Relaxed crystal structures

Nb3Fe3N (Fd-3m), no spin, relaxed in r2SCAN:
{"group": "Fd-3m", "origin": 2, "cell": {"a": 11.198}, "sites": [["Nb", "48f", 0.4251, 0.125, 0.125], ["Fe", "16c", 0, 0, 0], ["Fe", "32e", 0.2, 0.2, 0.2], ["N", "16d", 0.5, 0.5, 0.5]]}

Zr3Ni3N (Fd-3m), relaxed in r2SCAN:
{"group": "Fd-3m", "origin": 2, "cell": {"a": 11.659}, "sites": [["Zr", "48f", 0.428, 0.125, 0.125], ["Ni", "16c", 0, 0, 0], ["Ni", "32e", 0.2036, 0.2036, 0.2036], ["N", "16d", 0.5, 0.5, 0.5]]}
